Relaxed crystal structures

SbN (Cmc21), no spin, relaxed in r2SCAN+rVV10:
{"group": "Cmc2_1", "cell": {"a": 3.262, "b": 11.053, "c": 4.08}, "sites": [["Sb", "4a", 0, 0.3587, 0], ["N", "4a", 0, 0.1851, 0.2078]]}
